Relaxed structures: R-3m Ba3P2O8(01-15) on Cm AlGa3N4(010) [wurtzite (11-20)]

2 cells of Ba3P2O8(01-15) on 2 of AlGa3N4(010), with [2-1-10] along [001]; the film is strained by −1.8% and −3.5% in the plane and +2.3% along its normal. The learned potential PET-MAD placed the film on the substrate, for up to three pairs of terminations. DFT then relaxed up to 6 Å on each side of the interface, with the rest of the substrate held and the rest of the film rigid, and the same atoms of each slab alone.

The strained slab of R-3m Ba3P2O8(01-15) alone (36 Ba, 96 O and 24 P atoms), relaxed in r2SCAN+rVV10:
156
Lattice="5.4754 0 0 0.0019 20.5485 0 0 0 32" pbc="T T F"
O 4.077 2.12 6.881
O 2.884 9.1 6.946
O 1.955 12.386 6.89
O 3.17 19.368 6.94
O 0.324 9.171 7.027
O 0.254 19.444 7.027
O 4.341 4.59 7.463
O 1.709 14.861 7.461
Ba 1.783 0.837 7.825
P 1.624 8.983 7.795
Ba 4.273 11.115 7.825
P 4.428 19.256 7.792
P 4.297 3.12 7.989
Ba 1.6 4.901 7.974
P 1.749 13.393 7.994
Ba 4.45 15.177 7.975
Ba 4.353 7.254 8.062
Ba 1.699 17.527 8.062
O 1.605 7.495 8.341
O 4.448 17.77 8.343
O 0.146 2.864 8.773
O 0.427 13.145 8.785
O 3.112 2.997 9.005
O 1.706 9.929 9.018
O 2.94 13.269 9.002
O 4.341 20.205 9.012
O 0.166 5.672 10.159
O 3.127 5.701 10.171
O 4.399 8.766 10.158
O 0.413 15.947 10.159
O 2.927 15.975 10.171
O 1.651 19.042 10.158
O 1.66 0.96 10.639
O 4.395 11.233 10.638
Ba 4.402 1.399 10.947
Ba 1.651 11.673 10.949
P 4.385 5.513 11.048
P 1.669 15.787 11.048
Ba 1.645 7.694 11.143
Ba 4.41 17.968 11.144
Ba 1.658 3.634 11.349
P 4.395 9.818 11.274
Ba 4.396 13.908 11.349
P 1.659 20.093 11.274
O 4.387 4.079 11.632
O 1.668 14.353 11.632
O 4.395 6.53 12.196
O 0.172 9.66 12.165
O 3.144 9.663 12.165
O 1.659 16.804 12.196
O 0.408 19.937 12.165
O 2.91 19.934 12.165
O 0.407 2.191 13.384
O 2.908 2.192 13.384
O 1.656 5.319 13.357
O 0.171 12.466 13.384
O 3.145 12.466 13.384
O 4.394 15.593 13.357
O 1.659 7.761 13.94
O 4.397 18.035 13.94
P 1.657 2.005 14.267
Ba 4.395 8.171 14.254
P 4.396 12.28 14.267
Ba 1.659 18.445 14.254
Ba 4.396 4.164 14.39
Ba 1.66 14.439 14.39
Ba 4.395 0.158 14.526
P 1.658 6.323 14.515
Ba 1.659 10.432 14.526
P 4.396 16.597 14.515
O 1.657 0.566 14.839
O 4.396 10.84 14.839
O 1.657 3.007 15.428
O 0.406 6.14 15.397
O 2.909 6.137 15.396
O 4.396 13.281 15.428
O 0.172 16.411 15.396
O 3.145 16.414 15.397
O 4.393 1.795 16.589
O 0.407 8.942 16.616
O 2.909 8.943 16.616
O 1.656 12.069 16.589
O 0.172 19.217 16.616
O 3.146 19.216 16.616
O 4.396 4.238 17.171
O 1.659 14.512 17.171
Ba 1.657 4.648 17.486
P 1.658 8.756 17.499
Ba 4.396 14.922 17.486
P 4.396 19.031 17.499
Ba 1.658 0.641 17.622
Ba 4.397 10.915 17.622
P 4.395 2.799 17.747
P 1.658 13.074 17.747
Ba 4.396 6.909 17.757
Ba 1.659 17.183 17.757
O 1.658 7.317 18.071
O 4.396 17.591 18.071
O 0.171 2.614 18.628
O 3.144 2.617 18.629
O 0.407 12.891 18.629
O 2.91 12.888 18.628
O 1.658 9.758 18.659
O 4.397 20.032 18.659
O 0.17 5.419 19.848
O 3.145 5.419 19.848
O 4.394 8.546 19.821
O 0.408 15.693 19.848
O 2.909 15.694 19.848
O 1.657 18.82 19.821
O 1.658 0.724 20.383
O 4.396 10.998 20.383
Ba 4.399 1.167 20.662
P 4.394 5.263 20.74
Ba 1.662 11.441 20.662
P 1.658 15.537 20.74
Ba 1.65 7.385 20.87
Ba 4.389 17.66 20.87
P 4.388 9.564 20.968
P 1.652 19.838 20.968
Ba 1.666 3.408 21.075
Ba 4.405 13.682 21.075
O 4.395 3.848 21.377
O 1.658 14.122 21.377
O 3.129 9.381 21.839
O 0.392 19.655 21.839
O 4.381 6.313 21.853
O 0.168 9.397 21.856
O 1.645 16.587 21.853
O 2.907 19.671 21.856
O 0.381 1.803 23.017
O 1.547 5.146 23.005
O 3.119 12.077 23.017
O 4.286 15.421 23.005
O 2.889 1.939 23.244
O 0.152 12.213 23.244
O 1.676 7.576 23.675
O 4.415 17.851 23.675
P 1.568 1.674 24.029
Ba 4.385 7.816 23.952
Ba 1.613 10.169 24.029
P 4.307 11.948 24.029
Ba 1.649 18.09 23.952
Ba 4.352 20.443 24.029
Ba 4.532 3.957 24.211
P 1.652 6.092 24.223
Ba 1.795 14.231 24.211
P 4.391 16.366 24.223
O 1.613 0.201 24.552
O 4.352 10.475 24.552
O 2.96 5.887 24.975
O 0.223 16.162 24.975
O 1.348 2.668 25.142
O 0.403 5.991 25.092
O 4.087 12.943 25.142
O 3.141 16.265 25.092
